Relaxed structures from a DFT study of the reaction N-H* + SiH3(NiPr2) → N-SiH3* + HNiPr2 (first ligand exchange) on α-cristobalite SiO2(101) with 4.9 NH2 per nm²

They can include metastable forms, forms that only their symmetry keeps from distorting, and reference structures, such as a clean host or a free molecule. Many lattices were held, and may come from another functional. Learned potentials proposed many of the starting structures, and made any amorphous part.

A slab (6 C, 41 H, 9 N, 56 O and 33 Si atoms), relaxed in r2SCAN+rVV10 with the first 40 atoms held:
145
Lattice="12.8567 0 0 -2.0524 12.6918 0 0 0 27.5" pbc="T T F"
H 7.08 2.814 6
H 3.353 5.987 6
H -0.375 9.16 6
H 8.755 12.333 6
H 1.73 0.184 6.474
H 10.859 3.357 6.474
H 7.132 6.53 6.474
H 3.405 9.703 6.474
O 5.86 1.102 7.332
O 2.133 4.275 7.332
O 11.262 7.448 7.332
O 7.535 10.621 7.332
Si 6.589 2.542 7.355
Si 2.862 5.715 7.355
Si -0.866 8.888 7.355
Si 8.264 12.061 7.355
Si 2.254 0.295 7.843
O 9.267 0.518 7.773
Si 11.383 3.467 7.843
O 5.539 3.691 7.773
Si 7.656 6.64 7.843
O 1.812 6.864 7.773
Si 3.929 9.813 7.843
O 10.941 10.037 7.773
O 0 2.816 7.898
O 9.129 5.989 7.898
O 5.402 9.162 7.898
O 1.675 12.335 7.898
Si 5.232 0.017 8.345
O 2.383 1.84 8.29
Si 1.505 3.19 8.345
O 11.512 5.013 8.29
Si 10.634 6.363 8.345
O 7.785 8.186 8.29
Si 6.907 9.536 8.345
O 4.058 11.358 8.29
O 7.806 2.577 8.414
O 4.078 5.75 8.414
O 0.351 8.923 8.414
O 9.481 12.096 8.414
Si 9.104 1.719 8.853
O 10.409 2.673 8.868
Si 5.376 4.893 8.852
O 6.682 5.845 8.868
Si 1.649 8.066 8.851
O 2.955 9.019 8.868
Si 10.778 11.238 8.853
O -0.772 12.191 8.868
O 5.259 0.647 9.829
O 1.542 3.829 9.823
O 10.666 7.007 9.819
O 6.948 10.174 9.824
O 8.899 1.153 10.354
O 5.168 4.329 10.354
O 1.444 7.502 10.353
O 10.572 10.672 10.354
Si 4.664 0.408 11.305
O 0.177 2.152 11.314
Si 0.936 3.581 11.292
O 9.297 5.344 11.324
Si 10.067 6.769 11.292
O 5.564 8.514 11.31
Si 6.342 9.934 11.295
O 1.848 11.673 11.344
O -0.113 4.761 11.633
O 9.038 7.962 11.639
O 5.316 11.133 11.639
O 3.636 1.604 11.656
Si 9.466 1.321 11.861
Si 5.735 4.496 11.86
Si 2.007 7.655 11.862
Si -1.719 10.835 11.862
O 10.942 0.682 11.982
O 7.211 3.855 11.976
O 3.486 7.024 11.983
O -0.245 10.192 11.982
O 9.571 2.874 12.305
O 5.846 6.047 12.31
O 2.102 9.2 12.337
O -1.61 12.385 12.313
O 5.867 0.441 12.384
Si 12.464 1.081 12.386
O 2.134 3.616 12.377
Si 8.731 4.258 12.383
O 11.278 6.803 12.36
Si 5.007 7.433 12.379
O 7.533 9.954 12.388
Si 1.271 10.593 12.407
Si 3.437 2.745 12.799
Si -0.299 5.897 12.782
Si 8.84 9.085 12.799
Si 5.119 12.259 12.796
O 8.478 0.526 12.873
O 4.745 3.703 12.871
O 1.028 6.831 12.857
O 10.147 10.042 12.874
N -0.173 1.753 13.941
N 8.944 4.92 13.943
N 5.227 8.11 13.932
N 1.474 11.262 13.965
H -0.341 2.751 14.064
H 8.762 5.915 14.067
H 5.036 9.103 14.055
H 1.316 12.263 14.072
N 3.182 2.017 14.321
N -0.561 5.159 14.295
N 8.586 8.337 14.309
N 4.861 11.51 14.307
H 11.309 4.996 14.489
H 2.204 1.909 14.574
H 7.612 8.255 14.585
H 3.884 11.419 14.571
H 12.317 1.243 14.733
H 8.581 4.402 14.732
H 4.877 7.591 14.725
H -0.12 8.477 14.659
H 1.064 10.77 14.749
H 2.106 5.214 14.954
H 3.731 2.336 15.105
H -0.119 5.606 15.095
H 9.18 8.575 15.089
H 5.43 11.791 15.091
H 2.16 7.66 15.178
H 3.745 5.76 15.301
C 2.734 5.684 15.714
C 2.201 7.063 16.1
Si -0.257 8.264 16.116
H 11.206 7.887 16.462
H 2.789 5.018 16.582
N 0.807 6.992 16.597
H 4.136 7.888 16.67
H 0.006 9.582 16.778
H -0.123 4.44 16.985
C 3.129 7.78 17.083
H 2.753 8.781 17.315
H 11.457 5.579 17.437
C -0.43 5.169 17.738
C 0.608 6.279 17.877
H 3.224 7.225 18.021
H 1.564 5.803 18.12
H -0.567 4.648 18.69
H -0.721 7.683 18.877
C 0.259 7.217 19.031
H 1 8.013 19.133
H 0.211 6.666 19.975

A slab (6 C, 41 H, 9 N, 56 O and 33 Si atoms), relaxed in r2SCAN+rVV10 with the first 40 atoms held:
145
Lattice="12.8567 0 0 -2.0524 12.6918 0 0 0 27.5" pbc="T T F"
H 7.08 2.814 6
H 3.353 5.987 6
H -0.375 9.16 6
H 8.755 12.333 6
H 1.73 0.184 6.474
H 10.859 3.357 6.474
H 7.132 6.53 6.474
H 3.405 9.703 6.474
O 5.86 1.102 7.332
O 2.133 4.275 7.332
O 11.262 7.448 7.332
O 7.535 10.621 7.332
Si 6.589 2.542 7.355
Si 2.862 5.715 7.355
Si -0.866 8.888 7.355
Si 8.264 12.061 7.355
Si 2.254 0.295 7.843
O 9.267 0.518 7.773
Si 11.383 3.467 7.843
O 5.539 3.691 7.773
Si 7.656 6.64 7.843
O 1.812 6.864 7.773
Si 3.929 9.813 7.843
O 10.941 10.037 7.773
O 0 2.816 7.898
O 9.129 5.989 7.898
O 5.402 9.162 7.898
O 1.675 12.335 7.898
Si 5.232 0.017 8.345
O 2.383 1.84 8.29
Si 1.505 3.19 8.345
O 11.512 5.013 8.29
Si 10.634 6.363 8.345
O 7.785 8.186 8.29
Si 6.907 9.536 8.345
O 4.058 11.358 8.29
O 7.806 2.577 8.414
O 4.078 5.75 8.414
O 0.351 8.923 8.414
O 9.481 12.096 8.414
Si 9.104 1.719 8.852
O 10.409 2.673 8.868
Si 5.377 4.893 8.853
O 6.683 5.846 8.868
Si 1.649 8.065 8.851
O 2.954 9.019 8.868
Si 10.778 11.237 8.852
O -0.774 12.193 8.867
O 5.281 0.648 9.824
O 1.504 3.831 9.832
O 10.669 7.011 9.814
O 6.95 10.175 9.824
O 1.445 7.488 10.348
O 10.575 10.661 10.349
O 8.9 1.15 10.351
O 5.176 4.334 10.357
Si 4.671 0.404 11.292
O 0.182 2.145 11.34
Si 0.941 3.574 11.32
O 9.338 5.339 11.34
Si 10.082 6.777 11.29
O 5.58 8.5 11.302
Si 6.347 9.926 11.295
O 1.835 11.682 11.316
O 3.646 1.609 11.616
O 9.039 7.958 11.63
O 5.316 11.12 11.644
O -0.105 4.73 11.756
Si 2.025 7.663 11.849
Si 9.469 1.309 11.858
Si 5.752 4.496 11.861
Si -1.711 10.811 11.856
O 10.944 0.664 11.974
O 7.233 3.865 11.968
O 3.497 7.013 11.965
O -0.234 10.173 11.97
O 9.586 2.861 12.305
O 5.849 6.042 12.328
O 11.31 6.843 12.335
O 2.139 9.215 12.285
O -1.602 12.363 12.304
O 5.864 0.427 12.382
Si 12.466 1.051 12.386
O 2.16 3.606 12.382
Si 8.754 4.251 12.387
Si 5.012 7.432 12.381
O 7.537 9.947 12.389
Si 1.284 10.589 12.378
Si 3.463 2.724 12.781
Si -0.283 5.947 12.82
Si 8.84 9.073 12.8
Si 5.118 12.249 12.797
O 8.477 0.518 12.867
O 4.771 3.679 12.864
O 1.042 6.874 12.867
O 10.155 10.022 12.867
N 5.208 8.132 13.923
N 1.497 11.244 13.939
N -0.173 1.691 13.958
N 8.974 4.897 13.954
H 5.042 9.134 14.017
H -0.384 2.672 14.106
H 8.785 5.891 14.081
H 1.321 12.238 14.07
N 3.212 1.956 14.281
N 8.576 8.323 14.302
N 4.863 11.509 14.31
H 11.337 4.895 14.372
N -0.605 5.361 14.396
H 2.238 1.796 14.521
H 7.611 8.263 14.608
H 3.889 11.41 14.578
H 12.337 1.15 14.74
H 8.6 4.377 14.737
H 4.815 7.648 14.718
H 1.145 10.719 14.728
H 3.749 2.231 15.09
H 3.251 6.173 15.126
H 9.223 8.447 15.064
H 5.44 11.775 15.094
H 4.887 4.31 15.321
H 2.08 4.43 15.472
H 0.672 7.235 15.733
H 5.618 5.841 15.788
Si -0.534 6.388 15.795
H 11.142 7.306 15.841
C 4.853 5.108 16.066
C 3.47 5.764 16.123
H 1.087 2.541 16.202
N 2.351 4.835 16.364
H 4.144 7.729 16.761
H 5.138 4.697 17.04
H -0.587 5.596 17.044
H 3.388 3.113 17.092
C 3.464 6.94 17.101
C 1.265 2.866 17.231
H 2.462 7.363 17.181
C 2.507 3.744 17.325
H 0.385 3.426 17.56
H 1.371 1.978 17.858
H 3.793 6.646 18.099
C 2.676 4.249 18.753
H 3.639 4.736 18.911
H 1.884 4.964 18.994
H 2.614 3.41 19.451

A slab (6 C, 41 H, 9 N, 56 O and 33 Si atoms), relaxed in r2SCAN+rVV10 with the first 40 atoms held:
145
Lattice="12.8567 0 0 -2.0524 12.6918 0 0 0 27.5" pbc="T T F"
H 7.08 2.814 6
H 3.353 5.987 6
H -0.375 9.16 6
H 8.755 12.333 6
H 1.73 0.184 6.474
H 10.859 3.357 6.474
H 7.132 6.53 6.474
H 3.405 9.703 6.474
O 5.86 1.102 7.332
O 2.133 4.275 7.332
O 11.262 7.448 7.332
O 7.535 10.621 7.332
Si 6.589 2.542 7.355
Si 2.862 5.715 7.355
Si -0.866 8.888 7.355
Si 8.264 12.061 7.355
Si 2.254 0.295 7.843
O 9.267 0.518 7.773
Si 11.383 3.467 7.843
O 5.539 3.691 7.773
Si 7.656 6.64 7.843
O 1.812 6.864 7.773
Si 3.929 9.813 7.843
O 10.941 10.037 7.773
O 0 2.816 7.898
O 9.129 5.989 7.898
O 5.402 9.162 7.898
O 1.675 12.335 7.898
Si 5.232 0.017 8.345
O 2.383 1.84 8.29
Si 1.505 3.19 8.345
O 11.512 5.013 8.29
Si 10.634 6.363 8.345
O 7.785 8.186 8.29
Si 6.907 9.536 8.345
O 4.058 11.358 8.29
O 7.806 2.577 8.414
O 4.078 5.75 8.414
O 0.351 8.923 8.414
O 9.481 12.096 8.414
Si 9.103 1.72 8.853
O 10.41 2.672 8.868
Si 5.376 4.893 8.851
O 6.682 5.846 8.868
Si 1.649 8.065 8.853
O 2.954 9.019 8.867
Si 10.778 11.238 8.852
O -0.773 12.192 8.868
O 5.263 0.653 9.826
O 1.539 3.828 9.824
O 10.67 7 9.824
O 6.946 10.169 9.825
O 5.167 4.323 10.349
O 8.894 1.162 10.357
O 1.444 7.498 10.353
O 10.572 10.668 10.35
Si 4.662 0.416 11.3
O 0.157 2.168 11.316
Si 0.93 3.59 11.294
O 9.286 5.334 11.307
Si 10.058 6.758 11.292
O 5.551 8.517 11.32
Si 6.335 9.932 11.294
O 1.835 11.687 11.327
O -0.097 4.787 11.638
O 9.032 7.957 11.635
O 5.312 11.136 11.625
O 3.636 1.612 11.652
Si 9.458 1.326 11.866
Si 5.732 4.496 11.855
Si 2.004 7.664 11.863
Si -1.723 10.836 11.859
O 10.933 0.685 11.983
O 7.202 3.847 11.982
O 3.478 7.022 11.989
O -0.247 10.197 11.984
O 9.558 2.874 12.329
O 5.846 6.048 12.295
O 2.113 9.216 12.309
O -1.616 12.39 12.3
O 5.862 0.438 12.385
Si 12.456 1.083 12.381
O 2.123 3.612 12.382
Si 8.721 4.266 12.39
O 11.252 6.782 12.381
Si 5.001 7.428 12.387
O 7.529 9.954 12.383
Si 1.273 10.6 12.389
Si 3.431 2.747 12.798
Si -0.299 5.913 12.794
Si 8.835 9.083 12.793
Si 5.114 12.253 12.789
O 8.473 0.52 12.873
O 4.73 3.714 12.864
O 1.008 6.871 12.87
O 10.142 10.043 12.867
N -0.18 1.742 13.942
N 8.93 4.953 13.934
N 5.229 8.085 13.945
N 1.491 11.264 13.949
H 8.774 5.955 14.034
H -0.379 2.734 14.067
H 5.039 9.077 14.079
H 1.299 12.257 14.072
N 3.174 2.013 14.318
N -0.563 5.166 14.306
N 8.584 8.337 14.303
N 4.862 11.489 14.294
H 2.193 1.91 14.565
H 7.48 2.198 14.642
H 11.313 5.091 14.567
H 7.61 8.219 14.568
H 3.883 11.386 14.552
H 12.299 1.22 14.721
H 8.546 4.463 14.738
H 4.897 7.555 14.739
H 1.124 10.745 14.735
H 6.072 3.222 14.936
H 3.721 2.328 15.106
H 0.007 5.443 15.091
H 9.159 8.591 15.091
H 5.42 11.778 15.083
H 5.974 1.475 15.206
C 6.623 2.351 15.303
H 10.058 2.903 15.287
H 6.17 5.528 16.115
H 9.635 1.533 16.327
C 10.074 2.536 16.316
H 11.118 2.441 16.627
C 7.069 2.564 16.742
N 7.956 3.744 16.842
H 8.39 6.286 16.757
H 7.662 1.695 17.052
Si 7.301 5.324 17.055
H 9.857 4.458 17.2
C 9.345 3.488 17.264
H 5.213 3.479 17.417
H 5.277 1.731 17.632
C 5.873 2.647 17.688
H 6.789 5.637 18.422
H 6.19 2.79 18.725
C 9.436 3.006 18.713
H 8.948 2.034 18.835
H 10.479 2.892 19.023
H 8.952 3.715 19.391

A slab (6 C, 41 H, 9 N, 56 O and 33 Si atoms), relaxed in r2SCAN+rVV10 with the first 40 atoms held:
145
Lattice="12.8567 0 0 -2.0524 12.6918 0 0 0 27.5" pbc="T T F"
H 7.08 2.814 6
H 3.353 5.987 6
H -0.375 9.16 6
H 8.755 12.333 6
H 1.73 0.184 6.474
H 10.859 3.357 6.474
H 7.132 6.53 6.474
H 3.405 9.703 6.474
O 5.86 1.102 7.332
O 2.133 4.275 7.332
O 11.262 7.448 7.332
O 7.535 10.621 7.332
Si 6.589 2.542 7.355
Si 2.862 5.715 7.355
Si -0.866 8.888 7.355
Si 8.264 12.061 7.355
Si 2.254 0.295 7.843
O 9.267 0.518 7.773
Si 11.383 3.467 7.843
O 5.539 3.691 7.773
Si 7.656 6.64 7.843
O 1.812 6.864 7.773
Si 3.929 9.813 7.843
O 10.941 10.037 7.773
O 0 2.816 7.898
O 9.129 5.989 7.898
O 5.402 9.162 7.898
O 1.675 12.335 7.898
Si 5.232 0.017 8.345
O 2.383 1.84 8.29
Si 1.505 3.19 8.345
O 11.512 5.013 8.29
Si 10.634 6.363 8.345
O 7.785 8.186 8.29
Si 6.907 9.536 8.345
O 4.058 11.358 8.29
O 7.806 2.577 8.414
O 4.078 5.75 8.414
O 0.351 8.923 8.414
O 9.481 12.096 8.414
Si 5.377 4.893 8.85
Si 9.105 1.72 8.851
O 10.409 2.674 8.867
O 6.681 5.848 8.867
Si 1.648 8.066 8.851
O 2.955 9.018 8.868
Si 10.779 11.238 8.852
O -0.773 12.191 8.868
O 5.275 0.646 9.827
O 1.545 3.832 9.821
O 10.667 7 9.825
O 6.927 10.166 9.832
O 8.909 1.144 10.349
O 5.176 4.32 10.346
O 1.429 7.501 10.349
O 10.573 10.664 10.349
Si 4.664 0.423 11.298
O 0.151 2.164 11.29
Si 0.927 3.586 11.286
O 9.265 5.353 11.314
Si 10.059 6.763 11.296
Si 6.334 9.945 11.313
O 1.848 11.687 11.34
O 5.541 8.533 11.35
O 3.636 1.626 11.615
O -0.101 4.784 11.627
O 9.043 7.97 11.642
O 5.326 11.149 11.685
Si 9.476 1.324 11.855
Si 5.736 4.489 11.854
Si 2.001 7.658 11.854
Si -1.711 10.834 11.853
O 10.946 0.675 11.997
O 7.208 3.844 11.989
O 3.475 7.009 11.952
O -0.237 10.187 11.972
O 9.589 2.881 12.28
O 5.856 6.046 12.288
O 2.122 9.207 12.311
O -1.595 12.389 12.285
O 5.854 0.467 12.391
Si 12.476 1.081 12.371
O 2.111 3.602 12.384
Si 8.734 4.255 12.383
O 11.257 6.78 12.381
Si 4.99 7.41 12.376
O 7.536 9.958 12.396
Si 1.28 10.594 12.391
Si 3.424 2.739 12.785
Si -0.296 5.905 12.788
Si 8.847 9.092 12.801
Si 5.107 12.3 12.818
O 8.478 0.552 12.87
O 4.715 3.722 12.853
O 1.013 6.863 12.866
O 10.155 10.051 12.872
N -0.121 1.753 13.918
N 8.982 4.895 13.94
H -0.315 2.746 14.043
N 5.171 8.029 13.965
N 1.479 11.25 13.955
H 8.758 5.875 14.1
H 4.766 8.947 14.119
H 1.305 12.248 14.07
N 3.171 1.975 14.284
N -0.551 5.151 14.296
N 8.592 8.359 14.318
N 4.803 11.717 14.381
H 6.442 2.629 14.477
H 11.326 5.053 14.549
H 2.194 1.89 14.551
H 7.624 8.258 14.602
H 3.851 11.431 14.588
H 12.391 1.24 14.718
H 8.722 4.334 14.747
H 4.896 7.412 14.72
H 1.083 10.743 14.735
H 5.497 11.215 14.911
H 3.766 2.174 15.075
H 0.013 5.426 15.086
H 9.196 8.578 15.094
H 10.194 2.472 15.161
H 8.048 1.321 15.426
H 6.126 4.774 15.637
H 10.405 0.836 15.802
Si 6.38 3.317 15.779
C 10.014 1.833 16.029
C 8.522 1.735 16.324
H 5.206 2.769 16.535
N 7.915 3.066 16.526
H 9.75 5.097 16.68
H 8.13 5.788 16.843
H 10.579 2.229 16.88
H 6.586 12.468 17.241
C 8.892 5.189 17.351
C 8.231 0.766 17.469
H 7.154 0.66 17.625
C 8.341 3.814 17.722
H 9.157 3.243 18.178
H 9.209 5.734 18.245
H 8.685 1.098 18.409
H 6.4 4.543 18.377
C 7.228 3.937 18.761
H 6.83 2.955 19.03
H 7.595 4.423 19.67

A slab (6 C, 41 H, 9 N, 56 O and 33 Si atoms), relaxed in r2SCAN+rVV10 with the first 40 atoms held:
145
Lattice="12.8567 0 0 -2.0524 12.6918 0 0 0 27.5" pbc="T T F"
H 7.08 2.814 6
H 3.353 5.987 6
H -0.375 9.16 6
H 8.755 12.333 6
H 1.73 0.184 6.474
H 10.859 3.357 6.474
H 7.132 6.53 6.474
H 3.405 9.703 6.474
O 5.86 1.102 7.332
O 2.133 4.275 7.332
O 11.262 7.448 7.332
O 7.535 10.621 7.332
Si 6.589 2.542 7.355
Si 2.862 5.715 7.355
Si -0.866 8.888 7.355
Si 8.264 12.061 7.355
Si 2.254 0.295 7.843
O 9.267 0.518 7.773
Si 11.383 3.467 7.843
O 5.539 3.691 7.773
Si 7.656 6.64 7.843
O 1.812 6.864 7.773
Si 3.929 9.813 7.843
O 10.941 10.037 7.773
O 0 2.816 7.898
O 9.129 5.989 7.898
O 5.402 9.162 7.898
O 1.675 12.335 7.898
Si 5.232 0.017 8.345
O 2.383 1.84 8.29
Si 1.505 3.19 8.345
O 11.512 5.013 8.29
Si 10.634 6.363 8.345
O 7.785 8.186 8.29
Si 6.907 9.536 8.345
O 4.058 11.358 8.29
O 7.806 2.577 8.414
O 4.078 5.75 8.414
O 0.351 8.923 8.414
O 9.481 12.096 8.414
Si 9.104 1.719 8.853
O 10.409 2.673 8.868
Si 5.375 4.893 8.852
O 6.682 5.845 8.868
Si 1.649 8.066 8.853
O 2.955 9.019 8.868
Si 10.778 11.238 8.853
O -0.772 12.191 8.868
O 5.269 0.65 9.825
O 1.546 3.823 9.825
O 10.662 7.001 9.823
O 6.943 10.173 9.825
O 8.899 1.153 10.354
O 5.16 4.332 10.353
O 1.442 7.506 10.356
O 10.571 10.672 10.353
Si 4.66 0.404 11.293
O 0.158 2.163 11.317
Si 0.933 3.584 11.292
O 9.292 5.339 11.329
Si 10.062 6.762 11.296
O 5.567 8.501 11.308
Si 6.336 9.927 11.294
O 1.842 11.67 11.316
O 3.627 1.599 11.63
O -0.097 4.782 11.622
O 9.032 7.957 11.643
O 5.304 11.119 11.643
Si 9.458 1.32 11.865
Si 5.725 4.489 11.862
Si 2 7.664 11.867
Si -1.724 10.84 11.862
O 10.933 0.682 11.994
O 7.201 3.85 11.968
O 3.477 7.027 11.991
O -0.251 10.195 11.986
O 9.558 2.871 12.315
O 5.826 6.037 12.327
O 2.1 9.211 12.336
O -1.616 12.39 12.31
O 5.854 0.431 12.382
Si 12.457 1.085 12.392
O 2.129 3.604 12.382
Si 8.718 4.256 12.389
O 11.266 6.795 12.371
Si 5 7.432 12.386
O 7.528 9.951 12.386
Si 1.268 10.603 12.394
Si 3.432 2.723 12.788
Si -0.301 5.9 12.786
Si 8.836 9.084 12.798
Si 5.107 12.251 12.794
O 8.466 0.518 12.868
O 4.739 3.681 12.866
O 1.014 6.854 12.868
O 10.141 10.046 12.871
N -0.17 1.755 13.944
N 8.908 4.923 13.948
N 5.219 8.124 13.931
N 1.475 11.294 13.941
H 5.052 9.125 14.035
H 1.318 12.297 14.038
H -0.342 2.752 14.072
H 8.748 5.922 14.063
N 3.177 1.965 14.295
N -0.55 5.157 14.293
N 8.591 8.342 14.314
N 4.85 11.508 14.308
H 11.33 5.03 14.543
H 2.196 1.878 14.552
H 7.616 8.247 14.583
H 3.871 11.417 14.569
H 12.337 1.243 14.742
H 8.517 4.419 14.732
H 4.845 7.635 14.732
H 1.066 10.809 14.729
H 2.39 4.823 14.811
H 0.244 8.159 14.935
H 3.999 5.525 15.001
H 3.729 2.27 15.083
H -0.001 5.502 15.079
H 9.161 8.631 15.094
H 5.413 11.798 15.093
H 2.308 7.251 15.28
C 3.068 5.293 15.527
C 0.332 8.523 15.961
C 2.457 6.557 16.117
H 1.286 9.053 16.061
H -0.47 9.246 16.138
H 3.316 4.562 16.306
H 1.041 3.593 16.728
N 1.126 6.261 16.683
H 4.428 7.265 16.725
H -0.801 6.988 16.88
C 0.215 7.396 16.98
C 3.411 7.2 17.127
H 3.099 8.21 17.398
Si 0.855 4.798 17.571
H -0.557 4.857 18.022
H 3.459 6.602 18.043
C 0.345 7.934 18.407
H 1.309 8.421 18.57
H -0.442 8.668 18.609
H 1.718 4.624 18.775
H 0.244 7.131 19.143

A slab (6 C, 41 H, 9 N, 56 O and 33 Si atoms), relaxed in r2SCAN+rVV10 with the first 40 atoms held:
145
Lattice="12.8567 0 0 -2.0524 12.6918 0 0 0 27.5" pbc="T T F"
H 7.08 2.814 6
H 3.353 5.987 6
H -0.375 9.16 6
H 8.755 12.333 6
H 1.73 0.184 6.474
H 10.859 3.357 6.474
H 7.132 6.53 6.474
H 3.405 9.703 6.474
O 5.86 1.102 7.332
O 2.133 4.275 7.332
O 11.262 7.448 7.332
O 7.535 10.621 7.332
Si 6.589 2.542 7.355
Si 2.862 5.715 7.355
Si -0.866 8.888 7.355
Si 8.264 12.061 7.355
Si 2.254 0.294 7.843
O 9.266 0.518 7.774
Si 11.383 3.467 7.843
O 5.539 3.691 7.774
Si 7.656 6.64 7.843
O 1.812 6.864 7.774
Si 3.929 9.813 7.843
O 10.942 10.037 7.774
O 0 2.816 7.898
O 9.129 5.989 7.898
O 5.402 9.162 7.898
O 1.675 12.335 7.898
Si 5.232 0.017 8.345
O 2.383 1.84 8.29
Si 1.505 3.19 8.345
O 11.512 5.013 8.29
Si 10.634 6.363 8.345
O 7.785 8.186 8.29
Si 6.907 9.536 8.345
O 4.058 11.358 8.29
O 7.806 2.577 8.414
O 4.078 5.75 8.414
O 0.351 8.923 8.414
O 9.48 12.096 8.414
Si 9.104 1.719 8.854
O 10.409 2.672 8.868
Si 5.376 4.892 8.853
O 6.681 5.846 8.868
Si 1.649 8.065 8.853
O 2.955 9.019 8.868
Si 10.779 11.24 8.852
O -0.772 12.193 8.868
O 5.265 0.65 9.826
O 1.538 3.832 9.823
O 10.674 6.997 9.824
O 6.938 10.174 9.824
O 8.898 1.153 10.355
O 5.172 4.324 10.353
O 1.438 7.503 10.354
O 10.579 10.679 10.355
Si 4.657 0.417 11.297
O 0.152 2.167 11.302
Si 0.928 3.59 11.291
O 9.284 5.344 11.324
Si 10.059 6.764 11.291
O 5.548 8.522 11.323
Si 6.328 9.941 11.293
O 1.822 11.691 11.325
O 3.633 1.618 11.637
O -0.101 4.786 11.64
O 9.029 7.967 11.609
O 5.305 11.143 11.633
Si 9.457 1.324 11.865
Si 5.73 4.498 11.863
Si 2 7.668 11.863
Si -1.727 10.846 11.867
O 10.932 0.683 11.996
O 7.204 3.856 11.997
O 3.474 7.025 11.983
O -0.254 10.205 12.013
O 9.564 2.876 12.308
O 5.838 6.052 12.301
O 2.107 9.219 12.313
O -1.622 12.396 12.325
O 5.852 0.442 12.385
Si 12.455 1.096 12.385
O 2.122 3.611 12.38
Si 8.727 4.262 12.394
O 11.254 6.792 12.379
Si 4.994 7.433 12.387
O 7.525 9.965 12.378
Si 1.274 10.607 12.397
Si 3.43 2.745 12.792
Si -0.3 5.915 12.793
Si 8.825 9.078 12.777
Si 5.106 12.262 12.796
O 8.466 0.53 12.876
O 4.733 3.708 12.87
O 1.007 6.874 12.87
O 10.126 10.05 12.862
N -0.166 1.786 13.926
N 8.954 4.928 13.949
N 5.213 8.094 13.945
N 1.516 11.275 13.95
H -0.349 2.782 14.045
H 8.806 5.929 14.072
H 5.032 9.088 14.074
H 1.324 12.267 14.083
N 3.174 1.996 14.305
N -0.554 5.168 14.307
N 8.605 8.309 14.281
N 4.847 11.509 14.303
H 7.628 8.156 14.52
H 11.404 8.553 14.519
H 2.193 1.914 14.562
H 11.321 5.071 14.557
H 3.868 11.415 14.56
H 12.373 1.277 14.738
H 8.583 4.425 14.743
H 4.868 7.572 14.739
H 1.198 10.748 14.751
H 9.94 11.614 14.974
H 3.734 2.292 15.09
H -0.011 5.491 15.093
H 9.103 8.734 15.06
H 5.415 11.774 15.093
H 0.169 8.601 15.216
C -0.899 8.684 15.45
H 7.708 10.603 15.436
H -1.009 10.811 15.356
H 7.733 12.366 15.579
C 8.101 11.436 16.023
C 9.625 11.461 16.016
H -1.151 7.859 16.123
C -1.207 10.028 16.102
N 10.207 10.166 16.426
H 11.657 0.863 16.616
H 0.397 0.108 16.737
C 10.131 12.629 16.87
H 0.762 10.275 16.999
H 7.7 11.372 17.042
C -0.29 10.264 17.304
H 8.16 8.809 17.419
Si 9.519 9.3 17.757
H -0.508 11.209 17.805
H 9.944 12.431 17.93
H 10.383 8.132 18.041
H -0.401 9.457 18.036
H 9.388 10.092 19.015

A slab (26 H, 8 N, 56 O and 33 Si atoms), relaxed in r2SCAN+rVV10 with the first 40 atoms held:
123
Lattice="12.8567 0 0 -2.0524 12.6918 0 0 0 27.5" pbc="T T F"
H 7.08 2.814 6
H 3.353 5.987 6
H -0.375 9.16 6
H 8.755 12.333 6
H 1.73 0.184 6.474
H 10.859 3.357 6.474
H 7.132 6.53 6.474
H 3.405 9.703 6.474
O 5.86 1.102 7.332
O 2.133 4.275 7.332
O 11.262 7.448 7.332
O 7.535 10.621 7.332
Si 6.589 2.542 7.355
Si 2.862 5.715 7.355
Si -0.866 8.888 7.355
Si 8.264 12.061 7.355
Si 2.254 0.295 7.843
O 9.267 0.518 7.773
Si 11.383 3.467 7.843
O 5.539 3.691 7.773
Si 7.656 6.64 7.843
O 1.812 6.864 7.773
Si 3.929 9.813 7.843
O 10.941 10.037 7.773
O 0 2.816 7.898
O 9.129 5.989 7.898
O 5.402 9.162 7.898
O 1.675 12.335 7.898
Si 5.232 0.017 8.345
O 2.383 1.84 8.29
Si 1.505 3.19 8.345
O 11.512 5.013 8.29
Si 10.634 6.363 8.345
O 7.785 8.186 8.29
Si 6.907 9.536 8.345
O 4.058 11.358 8.29
O 7.806 2.577 8.414
O 4.078 5.75 8.414
O 0.351 8.923 8.414
O 9.481 12.096 8.414
Si 9.102 1.719 8.851
O 10.409 2.672 8.868
Si 5.377 4.892 8.854
O 6.682 5.847 8.867
Si 1.65 8.066 8.85
O 2.955 9.02 8.867
Si 10.778 11.238 8.851
O -0.774 12.193 8.868
O 5.265 0.658 9.822
O 1.534 3.825 9.827
O 10.673 6.996 9.826
O 6.942 10.171 9.825
O 8.887 1.152 10.349
O 1.447 7.497 10.348
O 10.574 10.662 10.348
O 5.179 4.324 10.355
Si 4.66 0.428 11.295
O 0.143 2.181 11.329
Si 0.93 3.596 11.3
O 9.286 5.345 11.327
Si 10.059 6.767 11.295
O 5.556 8.523 11.329
Si 6.336 9.941 11.297
O 1.823 11.704 11.32
O 3.638 1.63 11.638
O 9.035 7.969 11.627
O 5.312 11.143 11.633
O -0.086 4.801 11.652
Si 9.458 1.318 11.854
Si 5.737 4.499 11.866
Si 2.013 7.679 11.853
Si -1.717 10.833 11.855
O 10.931 0.667 11.959
O 7.211 3.856 12.006
O 3.481 7.025 11.985
O -0.242 10.193 11.982
O 9.578 2.871 12.298
O 5.846 6.053 12.301
O 2.13 9.234 12.284
O -1.606 12.39 12.285
O 5.859 0.447 12.379
Si 12.449 1.071 12.371
O 2.125 3.618 12.387
Si 8.738 4.255 12.392
O 11.249 6.795 12.389
Si 5.001 7.433 12.392
O 7.533 9.966 12.383
Si 1.278 10.609 12.382
Si 3.435 2.751 12.799
Si -0.293 5.94 12.795
Si 8.838 9.09 12.79
Si 5.11 12.265 12.793
O 8.469 0.534 12.872
O 4.738 3.714 12.875
O 1.007 6.905 12.861
O 10.146 10.049 12.868
N -0.2 1.711 13.941
N 1.498 11.268 13.941
N 8.983 4.912 13.952
N 5.215 8.091 13.952
H 12.376 2.676 14.085
H 8.8 5.908 14.074
H 5.037 9.086 14.077
H 1.317 12.262 14.07
N 3.179 2.002 14.31
N -0.554 5.255 14.334
N 8.585 8.332 14.297
N 4.854 11.514 14.302
H 11.311 5.069 14.497
H 2.199 1.9 14.56
H 7.607 8.229 14.553
H 3.874 11.407 14.553
H 12.355 1.151 14.728
H 8.607 4.4 14.739
H 4.846 7.574 14.739
H 1.146 10.747 14.732
H 3.721 2.319 15.1
H 9.143 8.622 15.086
H 5.404 11.812 15.093
H 1.914 5.298 15.175
Si 0.53 5.089 15.657
H 0.425 3.729 16.254
H 0.252 6.048 16.761
